Relaxed structures: P63/mmc Ta2GaC(0001) on Pnma CaTiO3(100)

10 cells of Ta2GaC(0001) on 2 of CaTiO3(100), with [1-100] along [001]; the film is strained by +0.0% and −1.6% in the plane and +0.8% along its normal. The learned potential PET-MAD placed the film on the substrate, for up to three pairs of terminations. DFT then relaxed up to 6 Å on each side of the interface, with the rest of the substrate held and the rest of the film rigid, and the same atoms of each slab alone.

The interface (20 C, 28 Ca, 20 Ga, 84 O, 40 Ta and 28 Ti atoms), relaxed in r2SCAN+rVV10:
220
Lattice="5.3625 0 0 0 15.2399 0 0 0 44.8" pbc="T T F"
O 3.658 3.716 6.647
O 3.658 11.336 6.647
O 3.659 0.098 6.651
O 3.659 7.718 6.651
O 0.365 1.906 7.303
O 0.365 9.526 7.303
Ca 2.693 5.717 7.407
Ca 2.693 13.337 7.407
O 5.293 5.716 7.528
O 5.293 13.336 7.528
Ti 5.133 0.077 7.6
Ti 5.133 3.736 7.598
Ti 5.133 7.697 7.6
Ti 5.133 11.356 7.598
Ca 2.589 1.908 7.723
Ca 2.589 9.528 7.723
O 1.648 4.032 8.669
O 1.648 7.401 8.669
O 1.648 11.651 8.669
O 1.648 15.021 8.669
O 4.328 0.264 9.222
O 4.329 3.547 9.222
O 4.328 7.884 9.222
O 4.329 11.167 9.222
Ca 0.031 5.715 10.055
Ca 0.031 13.335 10.055
O 2.291 1.906 10.198
O 2.291 9.526 10.198
Ti 2.605 3.816 10.259
Ti 2.604 7.617 10.259
Ti 2.605 11.436 10.259
Ti 2.604 15.237 10.259
O 3.076 5.715 10.356
O 3.076 13.335 10.356
Ca 5.276 1.905 10.583
Ca 5.276 9.525 10.583
O 1.119 4.124 11.425
O 1.119 7.306 11.426
O 1.119 11.743 11.425
O 1.119 14.926 11.426
O 3.803 0.304 11.87
O 3.803 3.506 11.87
O 3.803 7.924 11.87
O 3.803 11.126 11.87
Ca 2.637 5.715 12.788
Ca 2.637 13.335 12.788
O 0.408 1.905 12.914
O 0.408 9.525 12.914
Ti 0 0 13.013
Ti 0 3.81 13.013
Ti 0 7.62 13.013
Ti 0 11.43 13.013
O 4.954 5.715 13.112
O 4.954 13.335 13.112
Ca 2.725 1.905 13.238
Ca 2.725 9.525 13.238
O 1.559 4.114 14.155
O 1.559 7.316 14.155
O 1.559 11.734 14.155
O 1.559 14.936 14.155
O 4.24 0.304 14.592
O 4.24 3.506 14.592
O 4.24 7.924 14.592
O 4.24 11.126 14.592
Ca 0.044 5.715 15.51
Ca 0.044 13.335 15.51
O 2.273 1.905 15.636
O 2.273 9.525 15.636
Ti 2.681 0 15.735
Ti 2.681 3.81 15.735
Ti 2.681 7.62 15.735
Ti 2.681 11.43 15.735
O 3.089 5.715 15.834
O 3.089 13.335 15.834
Ca 5.319 1.905 15.96
Ca 5.319 9.525 15.96
O 1.122 4.114 16.877
O 1.122 7.316 16.877
O 1.122 11.734 16.877
O 1.122 14.936 16.877
O 3.803 0.304 17.314
O 3.803 3.506 17.314
O 3.803 7.924 17.314
O 3.803 11.126 17.314
Ca 2.637 5.715 18.232
Ca 2.637 13.335 18.232
O 0.408 1.905 18.358
O 0.408 9.525 18.358
Ti 0 0 18.457
Ti 0 3.81 18.457
Ti 0 7.62 18.457
Ti 0 11.43 18.457
O 4.954 5.715 18.556
O 4.954 13.335 18.556
Ca 2.725 1.905 18.682
Ca 2.725 9.525 18.682
O 1.585 7.369 19.585
O 1.484 4.046 19.725
O 1.556 11.697 19.702
O 1.501 14.992 19.72
O 4.276 7.936 20.025
O 4.21 0.302 20.097
O 4.193 3.514 20.051
O 4.287 11.131 20.077
Ca 0.071 5.749 20.944
Ca 0.061 13.219 20.938
Ca 0.073 1.986 21.117
Ti 2.729 7.606 21.122
Ti 2.697 3.885 21.201
O 3.084 5.734 21.162
Ca 0.075 9.484 21.22
O 2.418 9.525 21.184
Ti 2.754 11.442 21.183
Ti 2.729 15.209 21.173
O 2.355 1.901 21.3
O 3.072 13.329 21.251
O 1.125 7.397 22.267
O 1.263 4.215 22.576
O 0.946 14.598 22.573
O 3.921 7.763 22.707
O 1.391 11.48 22.655
O 4.08 11.367 22.834
O 3.838 3.816 22.893
O 3.57 0.107 22.958
O 0.199 1.873 23.388
Ca 2.732 5.87 23.602
Ca 2.679 13.247 23.608
Ca 2.543 2.074 23.669
Ca 2.814 9.529 23.654
Ti 5.234 0.167 23.831
Ti 0.073 7.609 23.936
Ti 5.3 3.885 24.033
Ti 0.101 11.256 24.138
O 5.093 5.827 24.405
O 5.085 9.422 24.414
O 1.871 7.716 24.613
O 4.12 14.031 25.249
O 1.241 0.132 25.345
O 1.205 12.52 25.276
O 1.261 3.093 25.377
Ta 4.764 6.104 26.54
Ta 4.798 9.358 26.545
Ta 2.127 7.733 26.568
Ta 4.802 12.42 26.638
Ta 4.823 3.079 26.735
Ta 2.103 10.956 26.67
Ta 2.129 13.911 26.696
Ta 4.794 0.127 26.765
Ta 2.078 1.614 26.771
Ta 2.116 4.55 26.75
C 1.205 6.205 27.803
C 3.909 7.741 27.809
C 1.218 9.289 27.782
C 3.907 4.668 27.921
C 3.906 10.822 27.871
C 1.212 0.116 28.029
C 3.874 1.624 28.009
C 1.208 3.138 28.042
C 1.205 12.366 27.956
C 3.88 13.86 27.987
Ta 2.991 6.25 29.122
Ta 0.306 7.751 29.063
Ta 2.985 9.259 29.097
Ta 0.306 10.768 29.146
Ta 3.01 3.193 29.228
Ta 0.299 4.737 29.177
Ta 3.005 12.286 29.197
Ta 0.314 13.824 29.232
Ta 3.002 0.119 29.258
Ta 0.307 1.654 29.261
Ga 4.77 0.125 31.35
Ga 2.088 1.649 31.35
Ga 4.77 3.173 31.35
Ga 2.088 4.697 31.35
Ga 4.77 6.221 31.35
Ga 2.088 7.745 31.35
Ga 4.77 9.269 31.35
Ga 2.088 10.793 31.35
Ga 4.77 12.317 31.35
Ga 2.088 13.841 31.35
Ta 2.995 0.126 33.514
Ta 0.314 1.65 33.514
Ta 2.995 3.174 33.514
Ta 0.314 4.698 33.514
Ta 2.995 6.222 33.514
Ta 0.314 7.746 33.514
Ta 2.995 9.27 33.514
Ta 0.314 10.794 33.514
Ta 2.995 12.318 33.514
Ta 0.314 13.842 33.514
C 1.213 0.125 34.783
C 3.895 1.649 34.783
C 1.213 3.173 34.783
C 3.895 4.697 34.783
C 1.213 6.221 34.783
C 3.895 7.745 34.783
C 1.213 9.269 34.783
C 3.895 10.793 34.783
C 1.213 12.317 34.783
C 3.895 13.841 34.783
Ta 4.793 0.127 36.032
Ta 2.112 1.651 36.032
Ta 4.793 3.175 36.032
Ta 2.112 4.699 36.032
Ta 4.793 6.223 36.032
Ta 2.112 7.747 36.032
Ta 4.793 9.271 36.032
Ta 2.112 10.795 36.032
Ta 4.793 12.319 36.032
Ta 2.112 13.843 36.032
Ga 3.014 0.124 38.173
Ga 0.333 1.648 38.173
Ga 3.014 3.172 38.173
Ga 0.333 4.696 38.173
Ga 3.014 6.22 38.173
Ga 0.333 7.744 38.173
Ga 3.014 9.268 38.173
Ga 0.333 10.792 38.173
Ga 3.014 12.316 38.173
Ga 0.333 13.84 38.173

The strained slab of P63/mmc Ta2GaC(0001) alone (20 C, 20 Ga and 40 Ta atoms), relaxed in r2SCAN+rVV10:
80
Lattice="5.3625 0 0 0 15.2399 0 0 0 25.6" pbc="T T F"
Ta 4.769 0.145 7.107
Ta 2.088 1.669 7.107
Ta 4.769 3.193 7.107
Ta 2.088 4.717 7.107
Ta 4.769 6.241 7.107
Ta 2.088 7.765 7.107
Ta 4.769 9.289 7.107
Ta 2.088 10.813 7.107
Ta 4.769 12.337 7.107
Ta 2.088 13.861 7.107
C 1.195 0.145 8.296
C 3.876 1.669 8.296
C 1.195 3.193 8.296
C 3.876 4.717 8.296
C 1.195 6.241 8.296
C 3.876 7.765 8.296
C 1.195 9.289 8.296
C 3.876 10.813 8.296
C 1.195 12.337 8.296
C 3.876 13.861 8.296
Ta 2.982 0.145 9.551
Ta 0.301 1.669 9.551
Ta 2.982 3.193 9.551
Ta 0.301 4.717 9.551
Ta 2.982 6.241 9.551
Ta 0.301 7.765 9.551
Ta 2.982 9.289 9.551
Ta 0.301 10.813 9.551
Ta 2.982 12.337 9.551
Ta 0.301 13.861 9.551
Ga 4.755 0.144 11.729
Ga 2.074 1.668 11.729
Ga 4.755 3.192 11.729
Ga 2.074 4.716 11.729
Ga 4.755 6.24 11.729
Ga 2.074 7.764 11.729
Ga 4.755 9.288 11.729
Ga 2.074 10.812 11.729
Ga 4.755 12.336 11.729
Ga 2.074 13.86 11.729
Ta 2.981 0.145 13.893
Ta 0.299 1.669 13.893
Ta 2.981 3.193 13.893
Ta 0.299 4.717 13.893
Ta 2.981 6.241 13.893
Ta 0.299 7.765 13.893
Ta 2.981 9.289 13.893
Ta 0.299 10.813 13.893
Ta 2.981 12.337 13.893
Ta 0.299 13.861 13.893
C 1.198 0.144 15.163
C 3.88 1.668 15.163
C 1.198 3.192 15.163
C 3.88 4.716 15.163
C 1.198 6.24 15.163
C 3.88 7.764 15.163
C 1.198 9.288 15.163
C 3.88 10.812 15.163
C 1.198 12.336 15.163
C 3.88 13.86 15.163
Ta 4.779 0.146 16.411
Ta 2.097 1.67 16.411
Ta 4.779 3.194 16.411
Ta 2.097 4.718 16.411
Ta 4.779 6.242 16.411
Ta 2.097 7.766 16.411
Ta 4.779 9.29 16.411
Ta 2.097 10.814 16.411
Ta 4.779 12.338 16.411
Ta 2.097 13.862 16.411
Ga 2.999 0.143 18.552
Ga 0.318 1.667 18.552
Ga 2.999 3.191 18.552
Ga 0.318 4.715 18.552
Ga 2.999 6.239 18.552
Ga 0.318 7.763 18.552
Ga 2.999 9.287 18.552
Ga 0.318 10.811 18.552
Ga 2.999 12.335 18.552
Ga 0.318 13.859 18.552

The interface (20 C, 28 Ca, 20 Ga, 84 O, 40 Ta and 28 Ti atoms), relaxed in r2SCAN+rVV10:
220
Lattice="5.3625 0 0 0 15.2399 0 0 0 44.8" pbc="T T F"
O 3.659 0.098 6.637
O 3.658 3.716 6.633
O 3.659 7.718 6.637
O 3.658 11.336 6.633
O 0.365 1.906 7.289
O 0.365 9.526 7.289
Ca 2.693 5.717 7.393
Ca 2.693 13.337 7.393
O 5.293 5.716 7.514
O 5.293 13.336 7.514
Ti 5.133 0.077 7.586
Ti 5.133 3.736 7.584
Ti 5.133 7.697 7.586
Ti 5.133 11.356 7.584
Ca 2.589 1.908 7.709
Ca 2.589 9.528 7.709
O 1.648 4.032 8.655
O 1.648 7.401 8.655
O 1.648 11.651 8.655
O 1.648 15.021 8.655
O 4.328 0.264 9.208
O 4.329 3.547 9.208
O 4.328 7.884 9.208
O 4.329 11.167 9.208
Ca 0.031 5.715 10.041
Ca 0.031 13.335 10.041
O 2.291 1.906 10.183
Ti 2.605 3.816 10.245
Ti 2.604 7.617 10.245
O 2.291 9.526 10.183
Ti 2.605 11.436 10.245
Ti 2.604 15.237 10.245
O 3.076 5.715 10.341
O 3.076 13.335 10.341
Ca 5.276 1.905 10.568
Ca 5.276 9.525 10.568
O 1.119 4.124 11.411
O 1.119 7.306 11.412
O 1.119 11.743 11.411
O 1.119 14.926 11.412
O 3.803 0.304 11.856
O 3.803 3.506 11.856
O 3.803 7.924 11.856
O 3.803 11.126 11.856
Ca 2.637 5.715 12.774
Ca 2.637 13.335 12.774
O 0.408 1.905 12.899
O 0.408 9.525 12.899
Ti 0 0 12.998
Ti 0 3.81 12.998
Ti 0 7.62 12.998
Ti 0 11.43 12.998
O 4.954 5.715 13.098
O 4.954 13.335 13.098
Ca 2.725 1.905 13.223
Ca 2.725 9.525 13.223
O 1.559 4.114 14.141
O 1.559 7.316 14.141
O 1.559 11.734 14.141
O 1.559 14.936 14.141
O 4.24 0.304 14.578
O 4.24 3.506 14.578
O 4.24 7.924 14.578
O 4.24 11.126 14.578
Ca 0.044 5.715 15.496
Ca 0.044 13.335 15.496
O 2.273 1.905 15.621
O 2.273 9.525 15.621
Ti 2.681 0 15.721
Ti 2.681 3.81 15.721
Ti 2.681 7.62 15.721
Ti 2.681 11.43 15.721
O 3.089 5.715 15.82
O 3.089 13.335 15.82
Ca 5.319 1.905 15.945
Ca 5.319 9.525 15.945
O 1.122 4.114 16.863
O 1.122 7.316 16.863
O 1.122 11.734 16.863
O 1.122 14.936 16.863
O 3.803 0.304 17.3
O 3.803 3.506 17.3
O 3.803 7.924 17.3
O 3.803 11.126 17.3
Ca 2.637 5.715 18.218
Ca 2.637 13.335 18.218
O 0.408 1.905 18.343
O 0.408 9.525 18.343
Ti 0 0 18.443
Ti 0 3.81 18.443
Ti 0 7.62 18.443
Ti 0 11.43 18.443
O 4.954 5.715 18.542
O 4.954 13.335 18.542
Ca 2.725 1.905 18.667
Ca 2.725 9.525 18.667
O 1.574 4.104 19.605
O 1.535 7.324 19.609
O 1.551 11.712 19.597
O 1.577 14.977 19.587
O 4.253 0.314 20.032
O 4.215 7.93 20.023
O 4.218 11.127 20.026
O 4.263 3.519 20.07
Ca 0.049 5.671 20.862
Ca 0.046 13.359 20.943
Ti 2.717 7.601 21.139
O 2.274 9.501 21.142
O 2.332 1.952 21.168
Ti 2.69 3.831 21.176
O 3.099 5.723 21.221
Ti 2.675 11.44 21.154
Ti 2.718 15.231 21.176
Ca 5.324 9.552 21.286
O 3.082 13.339 21.257
Ca 0.002 1.873 21.359
O 1.084 4.181 22.323
O 1.038 7.17 22.339
O 1.097 11.751 22.288
O 1.12 15.011 22.254
O 3.809 0.296 22.773
O 3.747 7.825 22.772
O 3.741 11.163 22.792
O 3.789 3.701 22.904
Ca 2.66 5.787 23.625
O 0.29 9.499 23.564
Ca 2.67 13.222 23.645
O 0.387 1.951 23.779
Ti 0.057 7.663 23.821
O 4.958 13.338 23.786
Ti 0.058 15.097 23.85
Ti 0.075 3.728 23.908
Ca 2.576 9.524 23.87
Ti 5.357 11.433 23.851
Ca 2.727 1.878 23.976
O 4.652 6.114 24.727
O 1.529 4.322 24.942
O 1.667 7.592 24.868
O 1.583 11.431 24.888
O 1.608 14.788 24.903
Ga 4.308 0.28 26.53
Ga 4.358 3.173 26.56
Ga 4.412 6.146 26.626
Ga 4.36 9.341 26.581
Ga 4.283 12.148 26.574
Ga 1.759 7.861 26.695
Ga 1.624 11.139 26.725
Ga 1.573 14.28 26.71
Ga 1.665 4.716 26.75
Ga 1.78 1.845 26.873
Ta 5.295 4.802 28.828
Ta 2.638 6.336 28.757
Ta 5.298 7.87 28.786
Ta 2.622 9.415 28.774
Ta 5.293 10.907 28.841
Ta 2.628 12.474 28.791
Ta 5.281 13.966 28.803
Ta 2.638 0.259 28.876
Ta 5.286 1.775 28.859
Ta 2.635 3.302 28.904
C 0.847 6.348 30.031
C 3.514 7.875 30.021
C 0.84 9.383 30.039
C 3.506 10.928 30.048
C 0.838 12.446 30.045
C 0.831 0.24 30.077
C 3.52 1.776 30.123
C 0.834 3.303 30.098
C 3.525 4.848 30.087
C 3.523 13.96 30.083
Ta 4.419 0.243 31.341
Ta 1.725 1.774 31.344
Ta 1.734 4.85 31.325
Ta 4.422 6.367 31.304
Ta 1.739 7.879 31.286
Ta 4.417 9.393 31.304
Ta 1.734 10.914 31.301
Ta 4.417 12.435 31.314
Ta 1.727 13.954 31.319
Ta 4.422 3.311 31.35
Ga 2.641 0.254 33.475
Ga 5.323 1.778 33.475
Ga 2.641 3.302 33.475
Ga 5.323 4.826 33.475
Ga 2.641 6.35 33.475
Ga 5.323 7.874 33.475
Ga 2.641 9.398 33.475
Ga 5.323 10.922 33.475
Ga 2.641 12.446 33.475
Ga 5.323 13.97 33.475
Ta 4.411 0.258 35.616
Ta 1.73 1.782 35.616
Ta 4.411 3.306 35.616
Ta 1.73 4.83 35.616
Ta 4.411 6.354 35.616
Ta 1.73 7.878 35.616
Ta 4.411 9.402 35.616
Ta 1.73 10.926 35.616
Ta 4.411 12.45 35.616
Ta 1.73 13.974 35.616
C 0.834 0.257 36.878
C 3.515 1.781 36.878
C 0.834 3.305 36.878
C 3.515 4.829 36.878
C 0.834 6.353 36.878
C 3.515 7.877 36.878
C 0.834 9.401 36.878
C 3.515 10.925 36.878
C 0.834 12.449 36.878
C 3.515 13.973 36.878
Ta 2.62 0.258 38.157
Ta 5.302 1.782 38.157
Ta 2.62 3.306 38.157
Ta 5.302 4.83 38.157
Ta 2.62 6.354 38.157
Ta 5.302 7.878 38.157
Ta 2.62 9.402 38.157
Ta 5.302 10.926 38.157
Ta 2.62 12.45 38.157
Ta 5.302 13.974 38.157

The strained slab of P63/mmc Ta2GaC(0001) alone (20 C, 20 Ga and 40 Ta atoms), relaxed in r2SCAN+rVV10:
80
Lattice="5.3625 0 0 0 15.2399 0 0 0 25.6" pbc="T T F"
Ga 4.381 0.304 7.018
Ga 1.7 1.828 7.018
Ga 4.381 3.352 7.018
Ga 1.7 4.876 7.018
Ga 4.381 6.4 7.018
Ga 1.7 7.924 7.018
Ga 4.381 9.448 7.018
Ga 1.7 10.972 7.018
Ga 4.381 12.496 7.018
Ga 1.7 14.02 7.018
Ta 2.623 0.304 9.227
Ta 5.305 1.828 9.227
Ta 2.623 3.352 9.227
Ta 5.305 4.876 9.227
Ta 2.623 6.4 9.227
Ta 5.305 7.924 9.227
Ta 2.623 9.448 9.227
Ta 5.305 10.972 9.227
Ta 2.623 12.496 9.227
Ta 5.305 14.02 9.227
C 0.843 0.304 10.468
C 3.524 1.828 10.468
C 0.843 3.352 10.468
C 3.524 4.876 10.468
C 0.843 6.4 10.468
C 3.524 7.924 10.468
C 0.843 9.448 10.468
C 3.524 10.972 10.468
C 0.843 12.496 10.468
C 3.524 14.02 10.468
Ta 4.422 0.304 11.716
Ta 1.741 1.828 11.716
Ta 4.422 3.352 11.716
Ta 1.741 4.876 11.716
Ta 4.422 6.4 11.716
Ta 1.741 7.924 11.716
Ta 4.422 9.448 11.716
Ta 1.741 10.972 11.716
Ta 4.422 12.496 11.716
Ta 1.741 14.02 11.716
Ga 2.645 0.303 13.872
Ga 5.327 1.827 13.872
Ga 2.645 3.351 13.872
Ga 5.327 4.875 13.872
Ga 2.645 6.399 13.872
Ga 5.327 7.923 13.872
Ga 2.645 9.447 13.872
Ga 5.327 10.971 13.872
Ga 2.645 12.495 13.872
Ga 5.327 14.019 13.872
Ta 4.415 0.307 16.014
Ta 1.734 1.831 16.014
Ta 4.415 3.355 16.014
Ta 1.734 4.879 16.014
Ta 4.415 6.402 16.014
Ta 1.734 7.926 16.014
Ta 4.415 9.45 16.014
Ta 1.734 10.975 16.014
Ta 4.415 12.498 16.014
Ta 1.734 14.022 16.014
C 0.838 0.306 17.275
C 3.519 1.83 17.275
C 0.838 3.354 17.275
C 3.519 4.878 17.275
C 0.838 6.402 17.275
C 3.519 7.926 17.275
C 0.838 9.45 17.275
C 3.519 10.974 17.275
C 0.838 12.498 17.275
C 3.519 14.021 17.275
Ta 2.624 0.306 18.554
Ta 5.306 1.83 18.554
Ta 2.624 3.354 18.554
Ta 5.306 4.878 18.554
Ta 2.624 6.402 18.554
Ta 5.306 7.926 18.554
Ta 2.624 9.45 18.554
Ta 5.306 10.974 18.554
Ta 2.624 12.498 18.554
Ta 5.306 14.022 18.554
